Relaxed structures from a DFT study of an O vacancy in a stack of monoclinic HfO2(010) between Mo(110) electrodes

They can include metastable forms and reference structures, such as a clean host or a free molecule. Learned potentials proposed many of the starting structures, and made any amorphous part.

A periodic cell (Hf56Mo75O111, net moment 1 μB), relaxed in r2SCAN:
242
Lattice="10.59 0 0 -1.6816 10.0883 0 0.6864 0.2743 29.7696" pbc="T T T"
Mo 1.235 3.603 0.012
Mo 6.81 7.624 0.016
Mo 9.137 2.903 0.059
Mo 1.401 6.321 0.108
Mo 1.703 8.906 0.056
Mo 9.001 0.211 0.166
Mo 6.684 5.017 0.156
Mo 4.958 0.59 2.135
Mo 2.73 5.3 2.149
Mo 3.017 7.992 2.149
Mo 7.61 1.241 2.169
Mo -0.202 1.925 2.233
Mo 2.46 2.602 2.194
Mo 5.164 3.274 2.156
Mo 7.914 3.964 2.183
Mo -0.031 4.607 2.199
Mo 5.401 5.947 2.182
Mo 8.156 6.684 2.204
Mo 0.257 7.272 2.195
Mo 5.701 8.655 2.168
Mo 8.441 9.344 2.207
Mo 0.544 10 2.178
Mo 8.863 0.244 4.415
Mo 0.991 0.918 4.398
Mo 3.702 1.598 4.371
Mo 6.414 2.273 4.375
Mo 9.113 2.938 4.408
Mo 1.245 3.609 4.391
Mo 3.953 4.286 4.372
Mo 6.661 4.965 4.403
Mo 9.379 5.621 4.424
Mo 1.491 6.281 4.379
Mo 4.216 6.973 4.381
Mo 6.932 7.642 4.384
Mo -0.954 8.319 4.431
Mo 1.765 8.985 4.361
Mo 4.467 9.662 4.395
Mo 2.959 7.954 6.534
Mo 4.941 0.556 6.577
Mo 7.649 1.261 6.586
Mo 10.35 1.914 6.631
Mo 2.52 2.616 6.574
Mo 5.193 3.279 6.596
Mo 7.898 3.953 6.632
Mo 0.012 4.623 6.617
Mo 2.712 5.287 6.575
Mo 5.457 5.98 6.612
Mo 0.283 7.325 6.606
Mo 5.685 8.649 6.639
Mo 8.399 9.318 6.64
Mo 0.546 10.021 6.603
Mo 8.122 6.632 6.687
Mo 1.092 0.922 8.685
Mo 6.357 2.245 8.684
Mo 9.155 2.868 8.744
Mo 4.028 7.026 8.653
Mo 1.777 8.973 8.695
Mo 8.766 0.203 8.811
Mo 3.795 1.665 8.847
Mo 1.383 3.546 8.757
Mo 3.924 4.339 8.813
Mo 9.495 5.606 8.759
Mo -0.948 8.325 8.812
Mo 4.534 9.709 8.779
Mo 6.468 5.034 8.88
Mo 1.41 6.182 8.919
Mo 7.022 7.633 8.923
O 3.479 8.562 10.28
O 6.815 3.484 10.378
O 9.425 4.213 10.389
O 0.459 9.169 10.389
O 9.035 1.483 10.54
O 6.723 6.263 10.683
O 3.569 1.446 10.85
O 1.467 6.462 10.973
Hf 5.042 7.415 11.24
Hf 0.029 2.643 11.284
Hf 5.224 2.552 11.392
Hf -0.297 7.403 11.375
Hf 2.67 4.925 11.59
Hf 7.907 4.763 11.711
Hf 2.106 9.729 11.712
Hf 7.449 9.901 11.769
O 0.265 0.831 12.273
O 5.533 0.751 12.295
O 4.427 5.869 12.334
O 9.646 5.854 12.453
O 1.346 3.538 12.634
O 6.029 8.526 12.678
O 3.976 3.468 12.826
O 8.658 8.477 12.8
O 9.277 3.404 12.869
O 6.603 3.475 12.861
O 0.733 8.468 12.856
O 3.353 8.43 12.952
O 8.135 0.836 13.235
O 2.88 0.786 13.295
O 7.144 5.881 13.288
O 1.953 5.816 13.401
Hf 0.144 4.855 13.89
Hf 5.386 4.871 13.896
Hf 4.694 9.835 13.86
Hf -0.562 9.863 13.855
Hf 2.749 2.561 14.283
Hf 8.031 2.586 14.317
Hf 2.013 7.597 14.349
Hf 7.293 7.616 14.304
O 6.281 1.511 14.932
O 0.977 1.552 14.888
O 0.156 6.586 14.981
O 5.441 6.624 14.958
O 8.697 9.012 15.341
O 1.521 3.946 15.445
O 4.169 3.972 15.369
O 9.463 3.985 15.379
O 3.409 9.024 15.425
O 6.058 9.005 15.414
O 6.803 3.974 15.475
O 0.742 9.008 15.463
O 3.639 1.558 15.85
O 8.938 1.553 15.851
O 2.839 6.584 15.92
O 8.106 6.592 15.86
Hf 5.413 2.557 16.445
Hf 0.123 2.583 16.458
Hf -0.692 7.629 16.475
Hf 4.598 7.619 16.503
Hf 2.826 4.819 16.922
Hf 8.125 4.834 16.914
Hf 2.015 9.877 16.907
Hf 7.313 9.89 16.882
O 10.764 0.826 17.519
O 5.459 0.835 17.563
O 4.586 5.885 17.646
O 9.858 5.888 17.59
O 1.413 3.444 17.955
O 4.07 3.428 18.031
O 6.708 3.422 17.959
O 9.354 3.439 18.025
O 0.589 8.49 17.962
O 5.883 8.477 17.962
O 8.532 8.498 18.017
O 3.232 8.498 18.065
O 2.819 0.828 18.449
O 8.11 0.794 18.449
O 1.934 5.875 18.433
O 7.187 5.874 18.464
Hf 5.499 4.741 19.038
Hf 0.193 4.84 19.073
Hf -0.629 9.896 19.061
Hf 4.645 9.875 19.069
Hf 2.777 2.578 19.511
Hf 8.098 2.559 19.509
Hf 1.937 7.623 19.509
Hf 7.291 7.645 19.457
O 1.022 1.552 20.125
O 6.333 1.521 20.166
O 0.187 6.588 20.163
O 4.231 3.976 20.546
O 9.503 3.958 20.529
O 8.659 9.016 20.513
O 1.577 3.983 20.628
O 6.86 3.967 20.613
O 5.988 8.833 20.644
O 0.714 9.018 20.63
O 3.36 9.032 20.565
O 8.976 1.511 21.004
O 2.916 6.566 20.978
O 8.07 6.583 21.011
O 3.659 1.573 21.058
Hf 0.153 2.594 21.669
Hf 5.458 2.585 21.68
Hf -0.725 7.638 21.67
Hf 4.535 7.671 21.776
Hf 2.888 4.837 22.108
Hf 8.142 4.838 22.102
Hf 1.989 9.897 22.098
Hf 7.292 9.865 22.093
O 5.456 0.834 22.74
O 10.755 0.806 22.684
O 4.71 5.861 22.675
O 9.913 5.863 22.689
O 6.761 3.442 23.125
O 9.394 3.42 23.134
O 1.48 3.474 23.123
O 0.55 8.52 23.138
O 4.122 3.475 23.25
O 3.205 8.479 23.211
O 5.834 8.512 23.201
O 8.48 8.467 23.168
O 8.109 0.801 23.606
O 2.037 5.91 23.638
O 2.887 0.795 23.682
O 7.305 5.875 23.682
Hf 0.225 4.874 24.231
Hf 5.556 4.827 24.312
Hf -0.699 9.907 24.262
Hf 4.602 9.925 24.3
Hf 2.867 2.574 24.7
Hf 8.187 2.561 24.675
Hf 1.85 7.655 24.725
Hf 7.193 7.655 24.711
O 1.092 1.612 25.167
O 0.108 6.641 25.237
O 5.405 6.599 25.337
O 6.428 1.517 25.37
O 9.534 4.015 25.563
O 8.531 9.073 25.637
O 3.237 9.063 25.749
O 6.941 3.905 25.779
O 4.314 4.033 25.823
O 1.631 3.95 25.877
O 0.569 8.986 25.87
O 5.88 8.991 25.899
O 9.258 1.498 26.088
O 3.884 1.671 26.239
O 2.698 6.652 26.32
O 7.996 6.695 26.317
Hf 4.447 7.671 26.816
Hf 0.366 2.576 26.905
Hf 9.741 7.701 26.893
Hf 5.692 2.567 27.026
Hf 8.304 4.84 27.172
Hf 2.974 4.853 27.214
Hf 7.002 10.071 27.236
Hf 1.558 10.145 27.256
O 1.503 1.027 27.604
O 10.056 5.838 27.623
O 7.225 1.342 27.914
O 9.359 3.271 27.916
O 4.557 5.994 28.041
O 6.658 4.105 28.288
O 8.526 9.059 28.297
O 4.972 0.368 28.373
Mo 1.717 1.29 29.643
Mo 10.069 6.02 29.624
Mo 5.049 9.996 29.558
Mo 4.583 4.492 29.663
Mo 4.996 7.299 29.709
Mo -0.273 8.581 29.7
Mo 4.348 1.893 29.763
Mo 7.178 2.503 29.761

A periodic cell (Hf56Mo75O111), relaxed in r2SCAN:
242
Lattice="10.59 0 0 -1.6816 10.0883 0 0.6864 0.2743 29.7696" pbc="T T T"
Mo 1.238 3.595 0.026
Mo 6.81 7.62 0.017
Mo 9.14 2.898 0.058
Mo 1.399 6.316 0.111
Mo 1.695 8.9 0.063
Mo 9.002 0.206 0.164
Mo 6.684 5.01 0.155
Mo 4.957 0.587 2.134
Mo 2.733 5.296 2.149
Mo 7.611 1.237 2.168
Mo -0.204 1.92 2.235
Mo 2.459 2.598 2.195
Mo 5.165 3.267 2.152
Mo 7.915 3.96 2.181
Mo -0.032 4.602 2.199
Mo 5.4 5.941 2.18
Mo 8.157 6.68 2.204
Mo 0.254 7.265 2.195
Mo 3.019 7.986 2.151
Mo 5.702 8.651 2.168
Mo 8.442 9.341 2.203
Mo 0.543 9.995 2.177
Mo 8.862 0.241 4.414
Mo 0.989 0.915 4.398
Mo 3.702 1.595 4.37
Mo 6.413 2.271 4.374
Mo 9.112 2.935 4.409
Mo 1.244 3.607 4.39
Mo 3.952 4.283 4.371
Mo 6.66 4.963 4.402
Mo 9.376 5.617 4.425
Mo 1.491 6.279 4.379
Mo 4.215 6.971 4.38
Mo 6.933 7.64 4.382
Mo -0.955 8.317 4.433
Mo 1.764 8.983 4.36
Mo 4.468 9.66 4.395
Mo 2.959 7.953 6.534
Mo 4.938 0.555 6.576
Mo 7.648 1.262 6.585
Mo 10.348 1.913 6.628
Mo 2.517 2.614 6.573
Mo 5.192 3.278 6.594
Mo 7.896 3.952 6.635
Mo 0.012 4.623 6.617
Mo 2.712 5.287 6.574
Mo 5.456 5.979 6.61
Mo 0.283 7.325 6.605
Mo 5.684 8.649 6.637
Mo 8.398 9.317 6.642
Mo 0.545 10.021 6.606
Mo 8.119 6.629 6.689
Mo 1.095 0.921 8.688
Mo 6.354 2.248 8.683
Mo 9.157 2.865 8.743
Mo 4.025 7.032 8.652
Mo 1.775 8.967 8.697
Mo 8.764 0.201 8.809
Mo 3.794 1.67 8.846
Mo 1.375 3.548 8.754
Mo 3.919 4.345 8.805
Mo 9.493 5.612 8.759
Mo -0.945 8.322 8.808
Mo 4.535 9.711 8.776
Mo 6.442 5.036 8.89
Mo 1.404 6.181 8.928
Mo 7.017 7.635 8.924
O 3.477 8.563 10.269
O 6.808 3.488 10.376
O 9.409 4.219 10.377
O 0.451 9.175 10.379
O 9.043 1.483 10.527
O 6.717 6.269 10.678
O 3.566 1.448 10.842
O 1.456 6.472 10.974
Hf 0.014 2.656 11.308
Hf 5.032 7.426 11.254
Hf 5.22 2.555 11.401
Hf -0.313 7.416 11.393
Hf 2.659 4.936 11.609
Hf 7.901 4.762 11.726
Hf 2.1 9.737 11.728
Hf 7.443 9.911 11.78
O 0.259 0.845 12.277
O 5.53 0.757 12.292
O 4.421 5.87 12.325
O 9.642 5.853 12.446
O 1.337 3.553 12.63
O 6.028 8.537 12.669
O 3.966 3.474 12.819
O 8.66 8.483 12.785
O 9.264 3.409 12.862
O 6.594 3.48 12.858
O 3.352 8.438 12.945
O 0.73 8.477 12.852
O 8.128 0.849 13.229
O 2.884 0.79 13.295
O 7.141 5.888 13.281
O 1.952 5.828 13.402
Hf 0.142 4.867 13.907
Hf 5.384 4.875 13.907
Hf 4.692 9.849 13.876
Hf -0.563 9.869 13.869
Hf 2.755 2.564 14.301
Hf 8.025 2.59 14.337
Hf 7.29 7.621 14.312
Hf 2.009 7.61 14.362
O 6.277 1.525 14.943
O 0.983 1.558 14.888
O 5.43 6.643 14.934
O 0.145 6.605 14.968
O 8.693 9.017 15.327
O 1.517 3.953 15.439
O 4.164 3.977 15.363
O 9.459 3.987 15.371
O 3.402 9.035 15.416
O 6.057 9.015 15.4
O 6.796 3.987 15.47
O 0.737 9.02 15.464
O 8.943 1.554 15.844
O 3.636 1.571 15.857
O 2.824 6.596 15.923
O 8.096 6.597 15.858
Hf 0.118 2.587 16.466
Hf 5.41 2.587 16.485
Hf -0.703 7.638 16.493
Hf 4.595 7.629 16.504
Hf 2.829 4.822 16.927
Hf 8.116 4.838 16.928
Hf 2.013 9.889 16.918
Hf 7.311 9.886 16.898
O 10.763 0.831 17.52
O 5.452 0.848 17.566
O 4.606 5.876 17.588
O 9.877 5.884 17.57
O 5.882 8.506 17.936
O 1.409 3.449 17.952
O 4.057 3.446 18.041
O 9.357 3.444 18.019
O 6.708 3.455 17.969
O 0.59 8.49 17.964
O 8.524 8.501 18.012
O 3.231 8.507 18.054
O 2.813 0.832 18.448
O 8.105 0.82 18.434
O 1.959 5.872 18.449
O 7.221 5.88 18.463
Hf 0.196 4.845 19.072
Hf 5.494 4.853 19.098
Hf -0.636 9.889 19.064
Hf 4.654 9.877 19.07
Hf 2.783 2.582 19.515
Hf 8.083 2.576 19.5
Hf 1.953 7.624 19.513
Hf 7.238 7.618 19.501
O 1.021 1.554 20.122
O 0.189 6.594 20.15
O 6.331 1.529 20.16
O 9.499 3.973 20.523
O 8.669 9.024 20.526
O 1.571 3.982 20.633
O 4.22 3.983 20.564
O 6.858 3.969 20.624
O 6.011 8.943 20.636
O 0.728 9.017 20.629
O 3.384 9.01 20.562
O 8.976 1.533 21.004
O 3.669 1.561 21.05
O 2.875 6.576 21.026
O 8.099 6.592 21.027
Hf 4.623 7.586 21.646
Hf 0.148 2.597 21.656
Hf 5.452 2.586 21.666
Hf -0.716 7.639 21.656
Hf 2.879 4.837 22.119
Hf 8.141 4.839 22.095
Hf 2.016 9.874 22.1
Hf 7.298 9.873 22.076
O 5.459 0.841 22.738
O 10.759 0.818 22.686
O 4.691 5.846 22.704
O 9.922 5.861 22.689
O 6.756 3.437 23.132
O 9.387 3.423 23.134
O 1.474 3.471 23.134
O 0.551 8.511 23.14
O 3.194 8.497 23.243
O 5.837 8.481 23.167
O 8.489 8.473 23.173
O 4.116 3.461 23.261
O 8.102 0.784 23.606
O 2.881 0.789 23.676
O 2.033 5.894 23.672
O 7.302 5.868 23.683
Hf 0.215 4.877 24.225
Hf -0.702 9.898 24.242
Hf 5.546 4.822 24.298
Hf 4.596 9.887 24.259
Hf 8.174 2.548 24.653
Hf 2.854 2.56 24.685
Hf 1.86 7.662 24.709
Hf 7.189 7.655 24.687
O 1.083 1.598 25.168
O 0.097 6.643 25.242
O 5.406 6.588 25.345
O 6.422 1.494 25.363
O 9.535 3.999 25.568
O 8.527 9.065 25.643
O 6.942 3.883 25.782
O 4.321 4.029 25.837
O 3.236 9.06 25.778
O 1.628 3.931 25.897
O 0.568 8.984 25.869
O 5.88 8.981 25.888
O 9.253 1.488 26.086
O 3.885 1.669 26.239
O 2.697 6.647 26.327
O 7.995 6.685 26.31
Hf 4.452 7.661 26.804
Hf 0.351 2.559 26.89
Hf 9.739 7.687 26.866
Hf 5.699 2.554 26.99
Hf 8.301 4.829 27.158
Hf 2.974 4.85 27.196
Hf 1.572 10.138 27.234
Hf 7.003 10.055 27.216
O 1.515 1.026 27.605
O 10.05 5.827 27.625
O 7.222 1.322 27.916
O 9.351 3.258 27.921
O 4.544 5.992 28.056
O 6.658 4.101 28.288
O 8.525 9.063 28.304
O 4.967 0.35 28.384
Mo 1.718 1.288 29.637
Mo 10.067 6.015 29.617
Mo 5.049 9.988 29.559
Mo 4.579 4.486 29.665
Mo 4.996 7.295 29.712
Mo -0.276 8.576 29.698
Mo 4.349 1.884 29.766
Mo 7.184 2.495 29.755

A periodic cell (Hf56Mo75O111), relaxed in HSE06:
242
Lattice="10.59 0 0 -1.6816 10.0883 0 0.6864 0.2743 29.7696" pbc="T T T"
Mo 3.655 1.611 0.022
Mo 6.479 2.221 0.008
Mo 9.134 2.866 0.074
Mo 1.247 3.569 0.072
Mo 6.809 7.626 0.051
Mo 1.679 8.886 0.115
Mo 9.005 0.202 0.195
Mo 6.684 4.995 0.179
Mo 1.373 6.322 0.163
Mo 4.957 0.573 2.151
Mo 7.602 1.225 2.177
Mo 2.461 2.573 2.212
Mo 5.16 3.253 2.163
Mo 7.915 3.95 2.18
Mo -0.034 4.581 2.213
Mo 2.729 5.283 2.17
Mo 5.4 5.926 2.187
Mo 8.154 6.672 2.221
Mo 0.246 7.24 2.218
Mo 3.022 7.969 2.165
Mo 5.704 8.64 2.185
Mo 8.434 9.334 2.218
Mo 0.541 9.977 2.192
Mo -0.205 1.905 2.251
Mo 8.862 0.225 4.421
Mo 0.992 0.901 4.397
Mo 3.7 1.581 4.376
Mo 6.42 2.257 4.374
Mo 9.108 2.915 4.41
Mo 1.246 3.592 4.396
Mo 3.95 4.266 4.37
Mo 6.659 4.946 4.398
Mo 9.373 5.594 4.425
Mo 1.495 6.259 4.382
Mo 4.218 6.956 4.38
Mo 6.934 7.625 4.377
Mo -0.953 8.305 4.442
Mo 1.764 8.966 4.358
Mo 4.469 9.643 4.4
Mo 2.96 7.933 6.524
Mo 4.947 0.537 6.565
Mo 7.648 1.244 6.581
Mo 10.352 1.894 6.622
Mo 2.522 2.597 6.568
Mo 5.2 3.255 6.586
Mo 7.904 3.93 6.623
Mo 0.018 4.605 6.601
Mo 2.717 5.272 6.562
Mo 5.463 5.959 6.592
Mo 0.288 7.309 6.59
Mo 5.686 8.631 6.626
Mo 8.405 9.306 6.632
Mo 0.552 10.01 6.608
Mo 8.124 6.603 6.678
Mo 4.02 7.023 8.624
Mo 1.135 0.881 8.685
Mo 6.342 2.243 8.663
Mo 9.174 2.845 8.711
Mo 1.385 3.518 8.716
Mo 9.509 5.588 8.723
Mo 1.789 8.934 8.689
Mo 4.526 9.684 8.742
Mo 8.768 0.184 8.768
Mo 3.813 1.661 8.829
Mo 3.924 4.347 8.768
Mo -0.924 8.286 8.757
Mo 6.431 5.016 8.87
Mo 1.402 6.158 8.902
Mo 7.02 7.615 8.868
O 3.489 8.526 10.226
O 6.8 3.494 10.348
O 9.387 4.205 10.342
O 0.409 9.204 10.314
O 9.059 1.474 10.48
O 6.734 6.251 10.624
O 3.565 1.469 10.817
O 1.449 6.47 10.936
Hf 5.08 7.403 11.192
Hf 0.008 2.667 11.274
Hf 5.213 2.572 11.376
Hf -0.302 7.416 11.356
Hf 2.66 4.951 11.586
Hf 7.903 4.759 11.708
Hf 2.095 9.765 11.703
Hf 7.423 9.929 11.765
O 5.505 0.78 12.285
O 0.225 0.87 12.279
O 4.413 5.899 12.311
O 9.636 5.869 12.416
O 1.324 3.575 12.604
O 6.002 8.547 12.645
O 9.252 3.428 12.846
O 3.958 3.498 12.803
O 6.586 3.497 12.84
O 0.71 8.497 12.814
O 8.634 8.513 12.776
O 3.306 8.492 12.95
O 8.103 0.861 13.206
O 7.121 5.907 13.244
O 2.858 0.806 13.262
O 1.93 5.849 13.37
Hf 0.138 4.88 13.888
Hf 5.379 4.891 13.89
Hf -0.576 9.882 13.85
Hf 4.676 9.859 13.861
Hf 2.751 2.571 14.289
Hf 8.018 2.595 14.327
Hf 1.994 7.624 14.348
Hf 7.279 7.63 14.298
O 6.283 1.532 14.942
O 0.992 1.563 14.889
O 5.439 6.645 14.935
O 0.143 6.614 14.958
O 8.689 9.02 15.322
O 1.516 3.957 15.422
O 4.165 3.98 15.352
O 9.459 3.99 15.361
O 0.733 9.024 15.448
O 3.401 9.038 15.419
O 6.053 9.019 15.386
O 6.798 3.989 15.46
O 3.644 1.575 15.836
O 8.951 1.559 15.826
O 8.103 6.602 15.838
O 2.831 6.601 15.897
Hf 0.114 2.595 16.458
Hf 5.406 2.595 16.479
Hf -0.71 7.645 16.484
Hf 4.59 7.636 16.499
Hf 2.828 4.835 16.919
Hf 8.116 4.849 16.919
Hf 2.011 9.899 16.91
Hf 7.308 9.896 16.89
O 10.746 0.845 17.527
O 5.435 0.862 17.572
O 4.59 5.887 17.592
O 9.863 5.897 17.574
O 1.405 3.466 17.945
O 5.877 8.522 17.931
O 4.052 3.463 18.037
O 6.703 3.472 17.965
O 9.352 3.461 18.015
O 0.586 8.506 17.958
O 8.519 8.517 18.008
O 3.226 8.523 18.053
O 2.799 0.844 18.436
O 8.091 0.833 18.422
O 1.945 5.885 18.435
O 7.208 5.892 18.451
Hf 0.197 4.856 19.07
Hf 5.492 4.865 19.096
Hf -0.636 9.9 19.062
Hf 4.653 9.888 19.069
Hf 2.784 2.586 19.517
Hf 8.083 2.582 19.5
Hf 1.955 7.629 19.515
Hf 7.239 7.623 19.503
O 1.036 1.557 20.136
O 6.345 1.532 20.172
O 0.205 6.596 20.162
O 9.505 3.974 20.525
O 8.676 9.024 20.53
O 1.577 3.981 20.637
O 4.226 3.982 20.569
O 6.863 3.97 20.627
O 6.018 8.944 20.642
O 0.735 9.016 20.634
O 3.392 9.008 20.567
O 8.991 1.538 21
O 3.687 1.562 21.044
O 2.891 6.577 21.02
O 8.118 6.595 21.019
Hf 4.628 7.589 21.649
Hf 0.15 2.601 21.663
Hf 5.456 2.589 21.673
Hf -0.711 7.644 21.664
Hf 2.885 4.846 22.127
Hf 8.144 4.848 22.099
Hf 2.023 9.882 22.109
Hf 7.305 9.883 22.083
O 10.752 0.829 22.707
O 4.679 5.856 22.725
O 9.914 5.872 22.711
O 5.455 0.852 22.761
O 6.76 3.45 23.141
O 9.39 3.437 23.142
O 1.476 3.483 23.148
O 0.556 8.52 23.154
O 5.84 8.494 23.18
O 8.492 8.487 23.181
O 4.117 3.472 23.274
O 3.196 8.514 23.256
O 8.105 0.793 23.613
O 2.873 0.799 23.675
O 2.023 5.905 23.672
O 7.293 5.879 23.68
Hf 0.222 4.884 24.237
Hf 5.555 4.828 24.308
Hf -0.692 9.903 24.255
Hf 4.606 9.894 24.275
Hf 8.186 2.549 24.668
Hf 2.863 2.56 24.704
Hf 1.874 7.666 24.728
Hf 7.198 7.659 24.703
O 1.101 1.595 25.196
O 0.123 6.643 25.275
O 6.451 1.496 25.391
O 5.431 6.587 25.369
O 9.552 3.989 25.583
O 8.549 9.053 25.659
O 6.955 3.888 25.791
O 3.264 9.038 25.794
O 1.649 3.919 25.926
O 4.333 4.023 25.858
O 0.588 8.989 25.89
O 5.897 8.977 25.913
O 9.256 1.486 26.122
O 3.915 1.653 26.247
O 2.734 6.631 26.326
O 8.023 6.676 26.307
Hf 4.47 7.646 26.827
Hf 0.365 2.549 26.919
Hf 9.749 7.685 26.881
Hf 5.713 2.572 27.007
Hf 2.987 4.847 27.228
Hf 8.318 4.825 27.175
Hf 1.58 10.15 27.269
Hf 6.988 10.068 27.258
O 1.527 1.018 27.637
O 10.048 5.833 27.661
O 9.381 3.272 27.948
O 7.193 1.305 27.959
O 4.549 5.981 28.094
O 6.698 4.081 28.305
O 8.514 9.087 28.354
O 4.957 0.305 28.456
Mo 10.055 6.034 29.634
Mo 5.021 9.98 29.593
Mo 1.722 1.285 29.66
Mo 4.554 4.487 29.709
Mo -0.304 8.555 29.717
Mo 4.999 7.289 29.754
